Relaxed surfaces of ZrCoGe3 (Cmmm)

Miller indices refer to the conventional cell with roughly a = 4.0 Å, b = 21.2 Å, c = 4.0 Å. A slab's termination, or an adsorbate's site, needn't be the most stable one. Unless it was free, the lattice is the bulk crystal's, which may come from another functional.

A (131) slab (8 Co, 24 Ge and 8 Zr atoms), relaxed in r2SCAN with the first 20 atoms held:
40
Lattice="5.595 0 0 1.2886 11.3312 0 0 0 23.721" pbc="T T F"
Ge 3.018 5.522 10.103
Ge 5.815 5.509 10.098
Co 4.38 9.399 10.143
Ge 1.656 1.911 10.169
Zr 4.453 2.815 10.53
Zr 1.582 10.529 10.593
Ge 3.091 0.103 10.954
Co 1.656 3.946 10.98
Ge 3.018 7.823 11.02
Ge 5.815 7.836 11.025
Ge 3.091 4.474 12.696
Ge 5.889 4.487 12.701
Co 1.656 8.364 12.741
Ge 4.527 0.875 12.767
Zr 1.729 1.78 13.128
Zr 4.453 9.494 13.191
Co 4.527 2.911 13.578
Ge 3.091 6.801 13.623
Ge 5.889 6.788 13.618
Ge 1.656 10.399 13.552
Ge 4.178 2.824 7.642
Ge 2.894 6.5 7.622
Ge 5.967 6.483 7.602
Ge 0.518 1.341 7.85
Ge 3.192 8.95 8.115
Co 1.623 10.506 8.119
Zr 3.269 0.26 8.239
Zr 1.594 3.889 8.191
Ge 5.702 8.899 8.212
Co 4.419 4.961 8.296
Co 4.488 7.349 15.425
Zr 4.349 0.719 15.482
Ge 3.204 3.411 15.509
Zr 1.717 8.421 15.53
Co 1.689 1.803 15.602
Ge 5.715 3.36 15.606
Ge 2.794 10.969 15.871
Ge 2.94 5.826 16.119
Ge 6.013 5.809 16.099
Ge 4.729 9.485 16.079

A (132) slab (14 Co, 42 Ge and 14 Zr atoms), relaxed in r2SCAN:
70
Lattice="8.9159 0 0 3.511 10.8503 0 0 0 26.9592" pbc="T T F"
Ge 0.546 1.393 8.123
Zr 7.356 4.862 8.086
Ge 2.858 2.71 8.245
Ge 7.87 7.515 8.22
Ge 5.307 3.064 8.374
Ge 9.937 6.033 8.396
Ge 6.323 10.825 8.463
Co 9.7 3.713 8.627
Ge 5.775 0.637 8.884
Co 8.147 9.636 8.935
Zr 10.464 8.585 9.39
Co 4.278 10.3 9.46
Zr 3.413 5.253 9.595
Ge 4.245 8.025 9.555
Ge 7.967 3.002 10.04
Ge 6.207 6.547 10.095
Co 6.05 4.319 10.28
Ge 7.876 0.526 10.363
Ge 1.616 3.174 10.733
Zr 6.797 9.119 10.849
Zr 8.851 5.668 11.087
Ge 1.61 0.732 11.155
Co 9.429 10.458 11.208
Ge 4.334 3.375 11.543
Ge 2.712 6.976 11.69
Ge 4.211 0.93 11.913
Ge 9.487 8.319 11.931
Co 2.534 4.749 12.141
Ge 6.857 3.561 12.382
Zr 3.23 9.572 12.573
Ge 6.815 1.092 12.826
Zr 5.228 5.992 12.797
Co 2.436 0.04 13.171
Ge 9.635 3.787 13.254
Ge 7.911 7.263 13.488
Ge 5.857 8.696 13.471
Ge 0.621 1.322 13.706
Co 7.82 5.07 13.788
Ge 3.441 4.017 14.133
Zr 8.539 9.967 14.163
Zr 10.538 6.388 14.386
Ge 3.4 1.549 14.577
Co 7.723 0.361 14.819
Ge 6.046 4.179 15.046
Ge 4.28 7.641 15.028
Ge 11.056 8.983 15.27
Ge 5.922 1.734 15.416
Ge 8.646 4.377 15.805
Co 4.338 5.502 15.751
Zr 4.916 10.291 15.872
Zr 6.971 6.84 16.11
Ge 8.641 1.935 16.226
Ge 2.381 4.584 16.597
Co 4.207 0.79 16.679
Ge 2.29 2.107 16.919
Ge 7.56 9.412 16.864
Ge 9.523 7.935 17.404
Zr 10.354 10.707 17.364
Co 9.49 5.659 17.499
Zr 3.304 7.374 17.57
Co 5.621 6.323 18.025
Ge 4.482 4.472 18.075
Co 0.557 1.397 18.332
Ge 7.444 5.134 18.496
Ge 4.949 2.045 18.585
Ge 3.831 9.926 18.563
Ge 7.398 2.399 18.714
Ge 5.898 8.444 18.739
Ge 9.71 3.716 18.837
Zr 2.901 0.247 18.873

A (132) slab (20 Co, 60 Ge and 20 Zr atoms), relaxed in r2SCAN:
100
Lattice="8.9159 0 0 3.511 10.8503 0 0 0 32.0667" pbc="T T F"
Ge 0.498 1.435 8.099
Zr 7.309 4.922 8.055
Ge 2.816 2.746 8.227
Ge 7.827 7.575 8.213
Ge 5.265 3.115 8.333
Ge 9.887 6.086 8.381
Ge 2.772 0.03 8.48
Co 9.658 3.762 8.581
Ge 5.732 0.684 8.852
Co 8.103 9.689 8.952
Zr 10.416 8.625 9.398
Co 4.229 10.352 9.449
Zr 3.371 5.295 9.563
Ge 4.204 8.075 9.55
Ge 7.928 3.055 9.996
Ge 6.163 6.595 10.086
Co 6.008 4.367 10.243
Ge 7.825 0.581 10.337
Ge 1.557 3.211 10.691
Zr 6.77 9.151 10.869
Ge 1.566 0.78 11.142
Zr 8.813 5.715 11.08
Co 9.391 10.494 11.196
Ge 4.298 3.416 11.51
Ge 2.695 7.038 11.68
Ge 4.194 0.973 11.934
Ge 9.461 8.362 11.963
Co 2.478 4.801 12.051
Ge 6.836 3.616 12.332
Zr 3.198 9.645 12.506
Ge 6.805 1.147 12.803
Zr 5.168 6.043 12.785
Co 2.406 0.066 13.134
Ge 9.625 3.858 13.263
Ge 7.83 7.3 13.476
Ge 5.792 8.738 13.507
Ge 0.636 1.399 13.731
Co 7.774 5.111 13.773
Ge 3.347 4.015 14.03
Zr 8.54 9.982 14.188
Zr 10.494 6.502 14.391
Ge 3.331 1.591 14.553
Co 7.737 0.468 14.793
Ge 6.015 4.218 14.978
Ge 4.284 7.709 15.186
Ge 11.177 9.157 15.235
Ge 5.96 1.763 15.447
Co 4.197 5.53 15.509
Ge 8.659 4.414 15.777
Zr 4.968 10.377 15.909
Zr 6.906 6.86 16.158
Ge 8.619 1.972 16.29
Co 4.165 0.857 16.558
Ge 2.402 4.624 16.619
Ge 9.613 8.08 16.832
Ge 7.59 9.528 16.881
Ge 2.348 2.168 17.089
Co 9.542 5.919 17.274
Ge 5.032 4.795 17.514
Zr 10.296 10.734 17.675
Zr 3.333 7.255 17.878
Ge 5.016 2.372 18.037
Co 0.588 1.276 18.293
Ge 7.726 4.987 18.336
Ge 6.082 8.499 18.56
Ge 4.044 9.936 18.59
Ge 7.654 2.529 18.804
Co 5.957 6.32 18.933
Zr 3.195 0.343 19.281
Ge 10.473 5.239 19.263
Zr 8.676 7.591 19.561
Ge 1.527 2.77 19.735
Co 5.885 1.585 20.016
Ge 4.168 5.413 20.133
Ge 11.329 8.875 20.103
Ge 9.179 10.198 20.387
Ge 4.064 2.971 20.557
Ge 6.797 5.606 20.925
Co 2.482 6.743 20.87
Zr 8.465 0.671 20.986
Zr 5.103 8.086 21.197
Ge 6.806 3.175 21.376
Ge 9.453 5.805 21.73
Co 2.355 2.019 21.824
Ge 5.711 10.641 21.981
Ge 9.351 3.331 22.07
Zr 4.992 1.092 22.504
Ge 7.67 9.162 22.516
Co 7.645 6.885 22.617
Zr 10.373 8.612 22.669
Co 3.771 7.548 23.115
Ge 2.631 5.702 23.215
Co 7.621 2.625 23.486
Ge 5.591 6.356 23.586
Ge 7.392 0.3 23.686
Ge 3.098 3.272 23.733
Ge 5.547 3.64 23.839
Ge 4.047 9.662 23.854
Zr 1.054 1.464 24.012
Ge 7.864 4.951 23.967

A (172) slab (14 Co, 42 Ge and 14 Zr atoms), relaxed in r2SCAN:
70
Lattice="8.9159 0 0 -3.6955 12.1871 0 0 0 26.2448" pbc="T T F"
Ge 4.231 2.717 7.713
Ge 6.945 4.645 8.09
Ge 6.079 0.032 8.313
Co 6.367 2.399 8.34
Ge 0.335 3.744 8.625
Ge 2.942 6.993 8.669
Zr 1.757 9.462 8.773
Ge 4.389 10.755 8.751
Co 2.364 2.817 8.917
Zr -0.258 1.123 9.233
Ge 2.444 0.675 9.463
Ge 6.042 7.373 9.504
Co 4.218 8.713 9.625
Ge 3.147 4.753 9.768
Ge -0.305 7.763 9.882
Zr -2.138 10.238 10.196
Co 7.673 3.641 10.313
Ge 0.729 11.682 10.302
Zr 5.102 2.221 10.417
Ge 5.948 5.134 10.604
Ge 2.466 8.203 11.144
Co 0.585 9.604 11.111
Ge -0.278 5.547 11.226
Zr 3.35 11.138 11.5
Ge 7.739 1.804 11.656
Zr 1.472 3.088 11.691
Ge 0.873 0.306 11.77
Ge 4.954 8.632 11.827
Co 4.143 4.582 11.893
Ge 2.31 5.937 12.095
Ge -1.135 9.063 12.605
Co -2.947 10.483 12.795
Ge 5.059 6.408 12.948
Ge 4.078 2.616 12.952
Zr -0.296 11.927 13.007
Zr 6.765 3.993 13.237
Ge 6.086 1.117 13.293
Ge 1.41 9.513 13.297
Co 0.5 5.437 13.449
Ge -1.312 6.858 13.64
Ge 4.159 9.983 14.15
Ge 1.515 7.289 14.417
Co 2.326 11.338 14.352
Ge 0.375 3.427 14.475
Zr 8.692 0.645 14.554
Ge 2.425 1.93 14.589
Zr 3.119 4.783 14.744
Ge -2.169 10.374 15.018
Co 5.884 6.317 15.134
Ge 4.002 7.717 15.101
Ge 0.521 10.787 15.641
Zr 5.062 1.512 15.828
Co 2.492 0.092 15.932
Ge 5.739 4.238 15.943
Zr -0.309 5.683 16.049
Ge -2.143 8.157 16.363
Ge 3.322 11.167 16.477
Co 2.25 7.208 16.619
Ge 0.427 8.548 16.741
Ge 7.72 3.058 16.781
Zr 1.507 2.61 17.012
Co 7.8 0.916 17.327
Ge 2.079 5.165 17.494
Zr 4.712 6.458 17.471
Ge 3.527 8.927 17.576
Ge -2.782 12.176 17.62
Co 3.797 1.334 17.905
Ge 4.086 3.701 17.932
Ge -0.476 11.275 18.155
Ge 5.934 1.016 18.531

A (172) slab (22 Co, 66 Ge and 22 Zr atoms), relaxed in r2SCAN:
110
Lattice="8.9159 0 0 -3.6955 12.1871 0 0 0 32.3078" pbc="T T F"
Ge 4.153 2.805 7.7
Ge 6.83 4.752 8.122
Ge 5.994 0.096 8.282
Co 6.291 2.482 8.327
Ge 0.196 3.763 8.539
Ge 2.88 7.034 8.592
Zr 1.682 9.513 8.726
Ge 4.295 10.795 8.707
Co 2.259 2.879 8.872
Zr -0.332 1.154 9.203
Ge 2.368 0.721 9.376
Ge 5.973 7.359 9.408
Co 4.166 8.734 9.568
Ge 3.08 4.81 9.733
Ge -0.376 7.797 9.826
Zr -2.217 10.281 10.126
Co 7.593 3.677 10.308
Ge 0.643 11.744 10.288
Zr 5.047 2.288 10.404
Ge 5.904 5.189 10.671
Ge 2.403 8.229 11.08
Co 0.538 9.639 11.055
Ge -0.324 5.586 11.19
Zr 3.274 11.173 11.447
Zr 1.359 3.158 11.502
Ge 7.638 1.823 11.648
Ge 0.837 0.383 11.71
Ge 4.878 8.638 11.767
Co 4.066 4.58 11.874
Ge 2.267 5.983 12.072
Ge -1.2 9.056 12.49
Co -3.019 10.513 12.647
Ge 3.904 2.625 12.937
Ge 4.958 6.439 12.928
Zr -0.355 11.978 13.015
Ge 1.352 9.521 13.245
Ge 5.967 1.215 13.341
Zr 6.704 3.991 13.297
Co 0.48 5.458 13.404
Ge -1.322 6.843 13.592
Ge 4.112 9.984 14.059
Co 2.281 11.369 14.216
Ge 0.447 3.465 14.35
Zr 8.66 0.687 14.435
Ge 1.37 7.317 14.433
Zr 3.128 4.869 14.725
Ge -2.17 10.379 14.78
Ge 2.472 2.089 14.873
Co 5.856 6.314 15.038
Ge 4.056 7.753 15.212
Ge 0.52 10.851 15.613
Co 2.395 0.073 15.762
Ge 5.742 4.329 16.026
Ge -2.173 8.196 15.971
Zr 5.123 1.553 16.057
Ge 7.842 2.942 16.282
Zr -0.456 5.718 16.25
Ge 3.145 11.262 16.337
Co 2.272 7.198 16.546
Ge 0.452 8.607 16.695
Ge -3.084 11.705 17.096
Co 7.727 0.958 17.27
Ge 2.195 5.183 17.435
Ge 3.142 9.079 17.528
Zr 1.539 2.403 17.583
Zr 4.923 6.584 17.873
Ge -0.398 12.142 17.875
Ge 4.22 3.806 17.958
Co -1.31 8.09 18.092
Ge 5.776 9.474 18.249
Ge 5.989 0.428 18.716
Co 4.188 1.813 18.904
Zr 6.879 3.28 19.011
Ge -1.3 6.056 18.967
Ge -0.38 9.937 19.063
Zr 1.327 7.481 19.292
Ge 8.625 0.832 19.38
Ge 0.763 4.646 19.371
Co 3.991 8.945 19.661
Ge 2.172 10.403 19.818
Ge 2.4 1.288 20.235
Co 0.601 2.691 20.434
Ge 5.01 10.82 20.54
Ge 3.831 6.888 20.598
Ge 5.945 5.448 20.66
Zr 3.309 4.113 20.806
Zr -2.302 8.285 20.861
Ge 4.991 1.685 21.118
Ge -1.432 11.229 21.228
Co 0.434 9.819 21.252
Ge 7.679 2.082 21.637
Zr -0.38 4.984 21.904
Co 5.99 3.594 22
Ge 0.329 7.714 22.02
Zr 3.189 9.177 22.182
Ge 1.348 11.662 22.482
Ge 1.587 2.461 22.575
Co -3.194 10.724 22.74
Ge 2.299 6.55 22.932
Ge 3.915 12.099 22.9
Zr 5 6.117 23.105
Co 2.409 4.392 23.436
Ge 5.593 8.663 23.601
Zr -0.71 9.945 23.582
Ge 1.787 0.237 23.716
Ge 4.471 3.508 23.769
Co 7.292 4.789 23.981
Ge -1.327 7.175 24.025
Ge 6.753 2.519 24.186
Ge 0.514 4.466 24.608

A (121) slab (16 Co, 48 Ge and 16 Zr atoms), relaxed in r2SCAN with the first 30 atoms held:
80
Lattice="5.595 0 0 -0.1469 21.7825 0 0 0 25.9414" pbc="T T F"
Ge 4.38 3.962 11.122
Ge 0.147 9.934 11.262
Ge 2.944 9.948 11.265
Zr 1.582 4.904 11.372
Co 0.22 0.144 11.554
Co 4.38 6.08 11.684
Zr 3.018 1.32 11.867
Ge 1.509 18.059 11.973
Ge 4.306 18.072 11.977
Ge 0.22 2.261 12.117
Ge 2.944 14.495 12.473
Ge 1.509 20.48 12.617
Ge 4.306 20.466 12.613
Zr 0.147 15.436 12.723
Co 4.38 10.676 12.906
Co 2.944 16.612 13.036
Zr 1.582 11.852 13.218
Ge 0.22 6.808 13.325
Ge 3.018 6.822 13.328
Ge 4.38 12.794 13.468
Ge 1.656 3.244 13.825
Ge 0.22 9.23 13.968
Ge 3.018 9.216 13.964
Zr 4.453 4.186 14.075
Co 2.944 21.208 14.257
Co 1.656 5.362 14.387
Zr 0.294 0.602 14.569
Ge 4.38 17.341 14.676
Ge 1.582 17.354 14.68
Ge 3.091 1.543 14.82
Co 4.327 12.295 7.902
Ge 3.045 8.227 8.047
Ge -0.036 8.197 8.094
Ge 3.86 14.469 8.092
Ge 2.768 10.718 8.238
Zr 1.348 13.171 8.22
Ge 0.187 10.641 8.333
Ge 1.293 4.579 8.506
Ge 3.245 3.147 8.882
Co 1.538 6.773 8.9
Zr 4.297 5.742 8.974
Co 3.076 1.028 9.426
Zr 0.403 2.103 9.398
Ge 1.677 18.755 9.401
Ge 4.189 18.761 9.386
Ge 0.142 15.318 9.49
Ge 4.493 21.253 9.584
Ge 1.405 21.225 9.695
Zr 2.919 16.124 10.138
Co 1.521 11.391 10.212
Co 0.121 17.372 10.288
Zr 4.199 12.537 10.412
Ge 0.259 7.534 10.705
Ge 2.883 7.549 10.689
Ge 1.3 13.517 10.933
Ge 0.43 13.771 15.008
Ge 1.471 19.754 15.236
Ge 4.442 19.739 15.253
Zr 3.126 14.751 15.53
Co 1.609 9.916 15.653
Co 0.208 15.897 15.73
Zr 4.406 11.164 15.803
Ge 0.324 6.063 16.246
Ge 2.831 6.035 16.357
Zr 1.473 3.403 16.543
Co 4.395 4.478 16.515
Ge 0.052 8.533 16.54
Ge 1.588 11.971 16.452
Ge 3.135 8.527 16.556
Co 0.191 20.516 17.042
Zr 3.027 21.546 16.967
Ge 4.227 2.359 17.059
Ge 0.583 0.927 17.435
Ge 1.543 16.647 17.608
Zr 0.381 14.118 17.722
Ge 4.557 16.57 17.704
Ge 3.465 12.819 17.849
Ge 1.765 19.091 17.847
Ge 4.279 19.062 17.894
Co 2.997 14.993 18.039

A (311) slab (18 Co, 54 Ge and 18 Zr atoms), relaxed in r2SCAN:
90
Lattice="11.4042 0 0 4.7136 11.4462 0 0 0 26.0705" pbc="T T F"
Ge 8.094 9.317 7.488
Ge 3.27 4.826 7.959
Ge 12.372 6.053 7.969
Ge 14.62 11.221 8.007
Zr 4.474 2.196 8.074
Ge 7.269 2.836 8.183
Ge 5.689 10.11 8.206
Co 9.278 1.848 8.621
Co 6.494 7.88 8.701
Co 2.667 0.125 8.771
Ge 11.012 3.367 8.823
Zr 10.718 8.214 8.813
Ge 9.581 10.949 8.783
Ge 4.21 7.678 8.884
Ge 13.443 9.036 8.95
Ge 1.929 2.342 9.098
Zr 5.845 5.31 9.12
Ge 8.538 6.322 9.12
Co 10.698 5.557 9.559
Zr 7.426 0.228 9.833
Co 3.756 3.55 10.036
Ge 5.902 2.847 10.3
Zr 7.514 9.161 10.436
Ge 10.289 1.058 10.462
Ge 1.194 0.178 10.584
Ge 3.349 5.747 10.604
Ge 12.482 6.71 10.587
Zr 8.649 3.721 10.723
Co 12.207 8.924 11.019
Ge 10.196 9.871 10.997
Co 5.153 7.147 11.064
Ge 7.265 6.446 11.323
Zr 3.928 0.972 11.381
Ge 11.423 4.506 11.541
Ge 13.958 10.179 11.714
Ge 2.313 3.507 11.795
Ge 4.834 9.26 11.837
Ge 6.866 1.733 12.201
Zr 10.006 7.159 12.199
Co 8.883 0.89 12.275
Zr 5.241 4.464 12.562
Co 6.526 10.574 12.603
Ge 10.545 2.262 12.935
Ge 8.622 9.914 12.908
Ge 3.814 7.017 13.035
Ge 12.864 7.977 13.035
Ge 1.419 1.287 13.136
Ge 8.056 5.081 13.163
Co 10.152 4.421 13.468
Zr 11.436 10.531 13.508
Co 3.082 2.659 13.795
Ge 5.098 1.816 13.869
Zr 6.671 7.836 13.871
Ge 11.844 5.735 14.233
Ge 9.651 0.041 14.276
Ge 2.72 4.816 14.357
Ge 5.254 10.489 14.53
Zr 8.037 2.576 14.69
Ge 9.413 8.549 14.748
Co 11.525 7.848 15.007
Ge 6.482 5.124 15.074
Co 4.471 6.07 15.051
Zr 8.029 11.274 15.348
Ge 10.771 3.37 15.486
Ge 4.196 8.285 15.484
Ge 13.329 9.247 15.467
Ge 1.675 2.491 15.609
Zr 9.164 5.834 15.634
Ge 6.062 0.701 15.77
Co 12.922 11.445 16.034
Zr 4.538 3.32 16.238
Co 5.98 9.438 16.512
Ge 10.035 1.207 16.972
Ge 8.14 8.673 16.95
Zr 10.833 9.684 16.951
Ge 3.235 5.958 17.12
Ge 0.953 0.182 17.248
Ge 12.468 7.317 17.187
Co 9.297 3.424 17.3
Ge 7.097 4.046 17.288
Zr 5.96 6.78 17.258
Co 2.687 1.701 17.45
Co 10.183 7.115 17.37
Ge 4.695 0.712 17.888
Ge 10.989 4.885 17.865
Zr 7.491 1.353 17.997
Ge 2.057 3.774 18.064
Ge 4.306 8.942 18.102
Ge 13.408 10.169 18.112
Ge 8.584 5.677 18.583

A (111) slab (8 Co, 24 Ge and 8 Zr atoms), relaxed in r2SCAN:
40
Lattice="5.595 0 0 -1.4355 10.6186 0 0 0 25.4625" pbc="T T F"
Ge -0.248 4.459 7.808
Co 0.189 2.277 7.852
Zr 2.815 3.183 8.089
Ge 1.649 0.678 8.447
Ge 4.233 0.747 8.367
Ge 0.013 8.826 8.55
Ge 3.094 8.884 8.594
Ge 1.651 5.47 9.059
Zr 4.386 6.383 9.594
Co 1.575 7.595 9.629
Co 2.969 1.67 10.23
Zr 0.047 2.8 10.336
Ge 2.733 3.839 10.789
Ge 0.2 8.511 11.24
Ge 2.947 8.516 11.253
Ge 1.587 0.35 11.422
Ge 4.358 0.359 11.463
Ge 4.521 5.018 12.033
Zr 1.648 6.03 12.181
Co 4.388 7.182 12.446
Co 0.212 1.227 13.017
Zr 2.952 2.379 13.281
Ge 0.079 3.391 13.429
Ge 0.243 8.05 14
Ge 3.014 8.059 14.04
Ge 0.217 10.511 14.209
Ge 2.965 10.516 14.223
Ge 1.868 4.57 14.674
Zr 4.553 5.609 15.126
Co 1.631 6.739 15.232
Co 3.025 0.814 15.834
Zr 0.214 2.026 15.869
Ge 2.949 2.939 16.404
Ge 0.071 10.143 16.868
Ge 3.152 10.202 16.913
Ge 2.951 7.732 17.015
Ge 0.368 7.663 17.095
Zr 1.785 5.226 17.373
Co 4.411 6.132 17.611
Ge 4.849 3.95 17.655

A (110) slab (6 Co, 18 Ge and 6 Zr atoms), relaxed in r2SCAN:
30
Lattice="3.904 0 0 0 10.7152 0 0 0 26.3483" pbc="T T F"
Ge 0 8.993 7.15
Ge 1.952 6.379 8.008
Co 1.952 8.639 7.986
Ge 1.952 2.209 8.844
Zr 0 4.339 8.919
Ge 1.952 10.408 9.31
Zr 0 7.848 9.929
Ge 1.952 5.667 10.407
Ge 0 2.32 10.868
Co 1.952 3.507 10.918
Ge 0 10.655 11.395
Co 1.952 9.547 11.487
Ge 1.952 7.43 12.088
Zr 0 4.985 12.533
Ge 1.952 2.728 13.032
Ge 1.952 0.27 13.316
Zr 0 8.728 13.816
Ge 1.952 6.283 14.26
Co 1.952 4.166 14.861
Ge 0 3.058 14.953
Co 1.952 10.206 15.43
Ge 0 0.678 15.48
Ge 1.952 8.047 15.941
Zr 0 5.866 16.42
Ge 1.952 3.306 17.039
Zr 0 9.375 17.43
Ge 1.952 0.789 17.504
Ge 1.952 7.334 18.34
Co 1.952 5.075 18.362
Ge 0 4.72 19.198

A (021) slab (6 Co, 18 Ge and 6 Zr atoms), relaxed in r2SCAN with the first 10 atoms held:
30
Lattice="4.0079 0 0 2.0039 11.2268 0 0 0 25.1099" pbc="T T F"
Ge 2.004 10.365 11.16
Zr 2.004 5.141 11.305
Co 2.004 0.193 11.552
Ge 4.008 7.35 12.124
Ge 2.004 2.247 12.314
Ge 4.008 3.549 12.796
Ge 4.008 9.673 12.986
Co 4.008 5.603 13.558
Zr 4.008 0.655 13.805
Ge 2.004 6.658 13.95
Ge 4.008 1.164 7.278
Co 2.004 1.509 8.022
Ge 2.004 3.712 8.06
Zr 2.004 6.496 8.132
Ge 4.008 8.589 8.181
Ge 4.008 10.893 9.234
Ge 4.008 4.713 9.31
Co 4.008 6.897 9.878
Zr 4.008 2.012 10.156
Ge 2.004 8.069 10.342
Ge 2.004 8.954 14.768
Zr 2.004 3.784 14.954
Co 4.008 10.126 15.232
Ge 2.004 1.083 15.8
Ge 4.008 6.13 15.876
Ge 4.008 8.434 16.929
Zr 2.004 10.527 16.978
Ge 4.008 2.085 17.05
Co 4.008 4.288 17.088
Ge 2.004 4.632 17.832

A (351) slab (18 Co, 54 Ge and 18 Zr atoms), relaxed in r2SCAN:
90
Lattice="11.4042 0 0 -3.3051 11.9294 0 0 0 25.7389" pbc="T T F"
Ge 0.201 0.79 7.623
Ge -1.213 7.254 7.749
Ge 2.186 5.304 7.9
Ge 1.941 10.778 7.859
Co -0.095 5.352 8.025
Ge 7.935 10.246 8.151
Zr -0.699 11.372 8.199
Ge 5.661 9.189 8.256
Ge 7.331 3.56 8.358
Zr 4.726 4.496 8.673
Co 3.963 10.505 8.714
Ge 9.78 3.931 8.861
Co -1.692 9.07 8.947
Ge 4.053 1.734 8.983
Ge 0.622 8.987 9.109
Ge 7.752 0.783 9.166
Zr 1.297 2.774 9.211
Ge 6.124 6.855 9.232
Zr 3.304 8.077 9.627
Co 6.102 2.214 9.808
Ge 10.204 1.286 9.885
Co -2.733 11.648 9.899
Ge 8.429 7.515 10.056
Zr -0.061 6.174 10.25
Ge 2.67 5.342 10.376
Ge 2.518 0.642 10.665
Zr 1.978 11.51 10.734
Ge 4.856 10.4 10.78
Ge 6.536 4.22 10.896
Co 4.801 5.733 10.949
Co -0.876 3.302 11.015
Ge 8.854 4.826 11.375
Ge 7.187 10.868 11.416
Zr -1.397 9.734 11.503
Ge 1.343 8.845 11.563
Ge 1.119 3.956 11.77
Ge 6.836 1.743 11.924
Zr 4.01 2.978 11.872
Ge 5.228 7.76 11.878
Co 3.464 9.163 12.148
Co 9.169 6.914 12.172
Ge 9.188 2.314 12.57
Ge 7.495 8.406 12.589
Zr 0.567 1.212 12.705
Ge 3.435 0.272 12.885
Ge -0.194 7.412 12.853
Zr 2.675 6.471 13.034
Ge 5.458 5.37 13.169
Ge 3.845 11.207 13.15
Co 5.477 0.77 13.567
Co 7.876 10.45 13.591
Ge 7.81 5.94 13.815
Zr -0.768 4.705 13.867
Ge 6.113 11.853 13.86
Ge 2.123 3.728 13.969
Zr 1.333 9.879 14.236
Ge -1.407 10.768 14.176
Ge 4.153 8.745 14.323
Ge 5.791 2.857 14.364
Co 4.117 4.382 14.724
Co 9.844 1.951 14.79
Ge 8.11 3.464 14.843
Zr -2.042 8.103 15.005
Ge 6.484 9.213 14.959
Ge 0.723 7.042 15.074
Ge 0.572 2.341 15.363
Zr 3.302 1.51 15.489
Ge 6.217 0.169 15.683
Co 2.67 7.965 15.84
Co 8.543 5.469 15.931
Ge 4.441 6.398 15.854
Zr 8.037 11.536 16.111
Ge 8.521 0.828 16.507
Zr 1.945 4.91 16.528
Ge 6.894 6.901 16.573
Ge -0.686 10.626 16.63
Ge -0.812 5.95 16.756
Co 1.628 10.543 16.792
Ge 4.866 3.752 16.877
Co 7.377 9.108 17.025
Zr 9.92 3.188 17.066
Ge 7.315 4.124 17.381
Zr 0.635 8.241 17.54
Ge 5.68 10.424 17.483
Ge 3.406 9.367 17.587
Co 3.336 2.332 17.714
Ge 1.055 2.38 17.838
Ge -2.005 8.835 17.88
Ge 4.454 0.43 17.99
Ge 3.04 6.894 18.116

A (241) slab (14 Co, 42 Ge and 14 Zr atoms), relaxed in r2SCAN:
70
Lattice="8.7765 0 0 2.558 11.1136 0 0 0 26.3744" pbc="T T F"
Ge 6.071 5.32 7.434
Ge 3.436 0.846 7.65
Ge 8.782 8.605 7.799
Zr 5.337 2.783 7.998
Ge 5.993 0.026 8.187
Ge 8.049 3.82 8.344
Co 7.226 7.014 8.317
Co 7.737 1.544 8.4
Ge 2.384 8.516 8.72
Ge 3.505 4.737 8.971
Zr 9.682 6.114 9.078
Ge 2.761 10.936 9.145
Ge 5.337 8.025 9.154
Zr 1.805 2.311 9.402
Co 4.504 0.824 9.841
Co 3.497 6.845 9.825
Ge 5.308 10.517 9.83
Ge 7.848 7.926 10.36
Zr 6.134 5.377 10.453
Ge 4.384 2.947 10.563
Zr 7.166 1.701 10.716
Ge 8.713 4.162 10.869
Ge 7.965 10.296 11.04
Co 1.113 0.237 11.285
Ge 1.91 7.655 11.319
Co 8.885 6.277 11.614
Ge 4.498 7.356 11.866
Ge 10.692 10.048 11.85
Zr 2.66 4.865 12.018
Ge 0.971 2.296 12.131
Ge 4.576 9.742 12.622
Zr 3.658 1.1 12.673
Ge 5.299 3.663 12.708
Ge 7.121 7.064 12.84
Co 8.945 10.75 13.072
Co 5.323 5.758 13.303
Ge 7.146 9.443 13.535
Ge 6.411 1.73 13.666
Zr 8.051 4.294 13.702
Ge 9.691 6.765 13.753
Ge 1.961 3.098 14.244
Zr 0.273 0.529 14.356
Ge 3.575 6.459 14.524
Ge 9.769 9.152 14.509
Co 5.383 10.231 14.76
Co 1.819 5.157 15.089
Ge 3.581 8.852 15.055
Ge 6.302 6.212 15.335
Ge 2.996 1.232 15.506
Zr 4.543 3.693 15.659
Ge 7.325 2.447 15.812
Zr 5.575 0.017 15.922
Ge 6.419 8.582 16.015
Co 7.205 4.57 16.533
Ge 8.96 5.99 16.544
Co 10.77 9.663 16.549
Zr 1.128 3.083 16.973
Ge 2.73 5.572 17.229
Ge 8.93 8.483 17.221
Zr 4.585 10.393 17.296
Ge 8.204 0.657 17.404
Ge 3.107 7.991 17.654
Ge 3.66 1.574 18.03
Co 3.972 3.85 17.974
Co 7.041 9.494 18.057
Ge 5.716 5.368 18.188
Zr 6.373 2.611 18.376
Ge 5.486 7.902 18.575
Ge 8.274 4.548 18.724
Ge 5.638 0.074 18.94
